Relaxed crystal structures

Cu6Te3S (R3c), relaxed in r2SCAN+rVV10:
{"group": "R3c", "cell": {"a": 10.236, "c": 12.266}, "sites": [["Cu", "18b", 0.1254, 0.2488, 0.062], ["Cu", "18b", 0.1471, 0.1404, 0.8694], ["Te", "18b", 0.0075, 0.7522, 0.2506], ["S", "6a", 0, 0, 0.0196]]}

Cu6Te3S (P222), relaxed in r2SCAN+rVV10:
{"group": "P222", "cell": {"a": 7.331, "b": 7.024, "c": 7.153}, "sites": [["S", "1a", 0, 0, 0], ["S", "1h", 0.5, 0.5, 0.5], ["Cu", "4u", 0.1852, 0.1694, 0.1857], ["Cu", "4u", 0.6785, 0.6762, 0.6863], ["Cu", "2k", 0.2573, 0.5, 0], ["Cu", "2n", 0, 0.2277, 0.5], ["Te", "2j", 0.2771, 0, 0.5], ["Te", "2o", 0.5, 0.2308, 0], ["Te", "2s", 0, 0.5, 0.2506]]}

Cu6Te3S (R3c), relaxed in r2SCANh:
{"group": "R3c", "cell": {"a": 10.293, "c": 12.352}, "sites": [["Cu", "18b", 0.1244, 0.2479, 0.062], ["Cu", "18b", 0.1472, 0.1406, 0.8689], ["Te", "18b", 0.0056, 0.7512, 0.2504], ["S", "6a", 0, 0, 0.0175]]}

Cu2S (P21), relaxed in r2SCAN+rVV10:
{"group": "P2_1", "cell": {"a": 3.916, "b": 6.543, "c": 6.741, "beta": 88.52}, "sites": [["Cu", "2a", 0.1713, 0, 0.2433], ["Cu", "2a", 0.046, 0.1474, 0.8713], ["Cu", "2a", 0.3362, 0.777, 0.8315], ["Cu", "2a", 0.792, 0.1752, 0.5189], ["S", "2a", 0.686, -0.0493, 0.0593], ["S", "2a", 0.2852, 0.0063, 0.5793]]}

Cu6TeS2 (Fd-3m), relaxed in r2SCAN+rVV10:
{"group": "Fd-3m", "origin": 2, "cell": {"a": 10.504}, "sites": [["Cu", "48f", 0.3752, 0.125, 0.125], ["Te", "8b", 0.375, 0.375, 0.375], ["S", "16c", 0, 0, 0]]}

Cu6TeS2 (P1), relaxed in r2SCAN+rVV10:
{"group": "P1", "cell": {"a": 7.353, "b": 7.479, "c": 7.654, "alpha": 58.74, "beta": 60.13, "gamma": 58.79}, "sites": [["Te", "1a", 0.375, 0.375, 0.375], ["Te", "1a", 0.6336, 0.5679, 0.6366], ["S", "1a", 0.0236, -0.0004, 0.0061], ["S", "1a", 0.4888, -0.05, -0.0174], ["S", "1a", -0.0221, 0.5, -0.0041], ["S", "1a", 0.0356, 0.0129, 0.4264], ["Cu", "1a", 1.1076, 0.3571, 0.2698], ["Cu", "1a", 0.414, 0.9707, 0.384], ["Cu", "1a", 0.3779, 0.3246, 0.8985], ["Cu", "1a", 0.4734, 0.9519, 0.6866], ["Cu", "1a", 1.1301, 0.3086, 0.7715], ["Cu", "1a", 0.7586, 1.0488, 0.3253], ["Cu", "1a", 0.2686, 0.6502, 0.5558], ["Cu", "1a", 0.8409, -0.1491, 0.7509], ["Cu", "1a", 0.6463, 0.6388, 0.2565], ["Cu", "1a", 0.708, 0.0306, 0.0233], ["Cu", "1a", 0.1931, 0.7063, -0.0999], ["Cu", "1a", 0.0253, 0.1182, 0.6623]]}

Cu17S8 (P2), relaxed in r2SCAN+rVV10:
{"group": "P2", "cell": {"a": 5.776, "b": 5.83, "c": 10.533, "beta": 88.7}, "sites": [["Cu", "1a", 0, 0.44, 0], ["Cu", "2e", 0.2575, 0.1512, 0.1773], ["Cu", "2e", 0.7762, 0.6475, 0.1696], ["Cu", "2e", 0.1853, 0.7671, 0.0811], ["Cu", "2e", 0.6517, 0.2427, 0.0862], ["Cu", "2e", 0.1704, 0.2185, 0.4228], ["Cu", "2e", 0.6709, 0.721, 0.4185], ["Cu", "2e", 0.7577, 0.3071, 0.3326], ["Cu", "2e", 0.2609, 0.8117, 0.331], ["S", "1a", 0, 0.0697, 0], ["S", "1c", 0.5, 0.5695, 0], ["S", "1b", 0, 0.8931, 0.5], ["S", "1d", 0.5, 0.3976, 0.5], ["S", "2e", 0.0896, 0.4762, 0.2626], ["S", "2e", 0.5888, -0.0247, 0.2498]]}

Cu4TeS (C2221), relaxed in r2SCAN+rVV10:
{"group": "C222_1", "cell": {"a": 5.834, "b": 6.206, "c": 11.049}, "sites": [["Cu", "8c", 0.2508, 0.1474, 0.9046], ["Cu", "8c", 0.1739, 0.7723, 0.8199], ["Te", "4a", 0.605, 0, 0], ["S", "4b", 0, 0.9178, 0.25]]}
